Relaxed surfaces of PrNi2As2 (I4/mmm)

Miller indices refer to the conventional cell with roughly a = 4.1 Å, c = 9.9 Å. A slab's termination, or an adsorbate's site, needn't be the most stable one. Unless it was free, the lattice is the bulk crystal's, which may come from another functional.

A (103) slab (6 As, 6 Ni and 3 Pr atoms), relaxed in RPBE:
15
Lattice="4.1476 0 0 -2.0738 8.0687 0 0 0 22.1626" pbc="T T F"
Ni 2.076 1.641 8.198
As 0.002 7.288 8.23
As 0.002 2.637 8.307
Pr 2.075 5.019 8.602
Ni 0.003 0.238 8.839
Ni -0.001 6.432 10.545
As 0.001 4.048 10.946
Pr 2.074 1.673 11.081
As 2.073 7.366 11.216
Ni 2.075 4.982 11.617
Ni -0.003 3.107 13.323
Pr -0.001 6.395 13.561
As -0.002 0.708 13.856
As 2.071 4.126 13.933
Ni 2.072 1.704 13.964

A (103) slab with C added as an adsorbate (12 As, 1 C, 12 Ni and 6 Pr atoms), relaxed in RPBE with the first 16 atoms held:
31
Lattice="8.2952 0 0 -2.0738 8.0687 0 0 0 22.1626" pbc="T T F"
Ni 2.076 1.641 6.948
Ni 6.223 1.641 6.948
As 0.002 7.288 6.98
As 4.15 7.288 6.98
As 0.002 2.637 7.057
As 4.149 2.637 7.057
Pr 2.075 5.019 7.352
Pr 6.223 5.019 7.352
Ni 0.003 0.238 7.589
Ni 4.15 0.238 7.589
Ni -0.001 6.432 9.295
Ni 4.147 6.432 9.295
As 0.001 4.048 9.696
As 4.148 4.048 9.696
Pr 2.074 1.673 9.831
Pr 6.221 1.673 9.831
As 6.221 7.362 9.918
As 2.071 7.396 9.971
Ni 2.073 5.008 10.353
Ni 6.231 4.992 10.418
Ni -0.038 3.246 12.031
Ni 4.098 2.96 12.187
Pr -0.021 6.41 12.334
Pr 4.136 6.353 12.343
C -0.023 1.511 12.538
As 4.126 0.671 12.635
As 2.084 4.148 12.661
As 6.138 4.098 12.683
Ni 1.829 1.615 12.805
Ni 6.415 1.606 12.799
As -0.027 0.152 13.895

A (103) slab with C added as an adsorbate (12 As, 1 C, 12 Ni and 6 Pr atoms), relaxed in RPBE with the first 16 atoms held:
31
Lattice="8.2952 0 0 -2.0738 8.0687 0 0 0 22.1626" pbc="T T F"
Ni 2.076 1.641 6.948
Ni 6.223 1.641 6.948
As 0.002 7.288 6.98
As 4.15 7.288 6.98
As 0.002 2.637 7.057
As 4.149 2.637 7.057
Pr 2.075 5.019 7.352
Pr 6.223 5.019 7.352
Ni 0.003 0.238 7.589
Ni 4.15 0.238 7.589
Ni -0.001 6.432 9.295
Ni 4.147 6.432 9.295
As 0.001 4.048 9.696
As 4.148 4.048 9.696
Pr 2.074 1.673 9.831
Pr 6.221 1.673 9.831
As 6.22 7.421 9.945
As 2.076 7.34 10.006
Ni 6.218 5.033 10.324
Ni 2.073 4.754 10.737
C 2.087 3.272 11.995
Ni 0.186 3.178 12.243
Ni 3.99 3.17 12.212
Pr -0.083 6.489 12.323
Pr 4.227 6.535 12.32
As 6.231 4.164 12.634
As 4.223 0.702 12.715
Ni 2.095 1.536 12.705
Ni 6.236 1.826 12.735
As -0.04 0.722 12.784
As 2.092 4.645 13.409

A (103) slab with CH3 added as an adsorbate (12 As, 1 C, 3 H, 12 Ni and 6 Pr atoms), relaxed in RPBE with the first 16 atoms held:
34
Lattice="8.2952 0 0 -2.0738 8.0687 0 0 0 22.1626" pbc="T T F"
Ni 2.076 1.641 6.948
Ni 6.223 1.641 6.948
As 0.002 7.288 6.98
As 4.15 7.288 6.98
As 0.002 2.637 7.057
As 4.149 2.637 7.057
Pr 2.075 5.019 7.352
Pr 6.223 5.019 7.352
Ni 0.003 0.238 7.589
Ni 4.15 0.238 7.589
Ni -0.001 6.432 9.295
Ni 4.147 6.432 9.295
As 0.001 4.048 9.696
As 4.148 4.048 9.696
Pr 2.074 1.673 9.831
Pr 6.221 1.673 9.831
As 6.22 7.374 9.936
As 2.074 7.368 9.96
Ni 2.078 5.002 10.346
Ni 6.219 5.012 10.384
Ni 4.152 3.121 12.038
Ni 0.008 3.107 12.164
Pr -0.018 6.421 12.299
Pr 4.171 6.414 12.309
As 4.152 0.719 12.507
Ni 2.077 1.723 12.69
Ni 6.229 1.715 12.691
As 6.228 4.131 12.683
As 2.077 4.151 12.662
As 0.007 0.76 13.229
C 0.011 0.995 15.262
H -0.122 2.056 15.501
H 7.482 0.412 15.695
H 0.968 0.641 15.666

A (103) slab with CH3 added as an adsorbate (12 As, 1 C, 3 H, 12 Ni and 6 Pr atoms), relaxed in RPBE with the first 16 atoms held:
34
Lattice="8.2952 0 0 -2.0738 8.0687 0 0 0 22.1626" pbc="T T F"
Ni 2.076 1.641 6.948
Ni 6.223 1.641 6.948
As 0.002 7.288 6.98
As 4.15 7.288 6.98
As 0.002 2.637 7.057
As 4.149 2.637 7.057
Pr 2.075 5.019 7.352
Pr 6.223 5.019 7.352
Ni 0.003 0.238 7.589
Ni 4.15 0.238 7.589
Ni -0.001 6.432 9.295
Ni 4.147 6.432 9.295
As 0.001 4.048 9.696
As 4.148 4.048 9.696
Pr 2.074 1.673 9.831
Pr 6.221 1.673 9.831
As 2.074 7.374 9.933
As 6.219 7.354 9.944
Ni 2.076 4.998 10.378
Ni 6.222 4.966 10.403
Ni -0.03 3.112 12.041
Ni 4.171 3.112 12.053
Pr -0.007 6.383 12.299
As 4.14 0.75 12.425
As 0.003 0.751 12.429
Pr 4.15 6.418 12.357
Ni 2.072 1.735 12.686
As 2.074 4.133 12.676
As 6.218 4.102 12.733
Ni 6.218 1.614 13.104
C 6.222 0.611 14.839
H 4.135 7.573 14.906
H 7.128 0.948 15.362
H 5.326 0.967 15.368

A (103) slab (12 As, 12 Ni and 6 Pr atoms), relaxed in RPBE with the first 16 atoms held:
30
Lattice="8.2952 0 0 -2.0738 8.0687 0 0 0 22.1626" pbc="T T F"
Ni 2.076 1.641 6.948
Ni 6.223 1.641 6.948
As 0.002 7.288 6.98
As 4.15 7.288 6.98
As 0.002 2.637 7.057
As 4.149 2.637 7.057
Pr 2.075 5.019 7.352
Pr 6.223 5.019 7.352
Ni 0.003 0.238 7.589
Ni 4.15 0.238 7.589
Ni -0.001 6.432 9.295
Ni 4.147 6.432 9.295
As 0.001 4.048 9.696
As 4.148 4.048 9.696
Pr 2.074 1.673 9.831
Pr 6.221 1.673 9.831
As 2.073 7.37 9.966
As 6.22 7.371 9.966
Ni 2.075 4.987 10.362
Ni 6.222 4.988 10.361
Ni 0.004 3.101 12.081
Ni 4.15 3.102 12.075
Pr 0 6.391 12.306
Pr 4.149 6.392 12.307
As 0.003 0.704 12.612
As 4.151 0.704 12.606
Ni 2.077 1.697 12.721
Ni 6.224 1.7 12.72
As 2.076 4.122 12.68
As 6.225 4.123 12.68
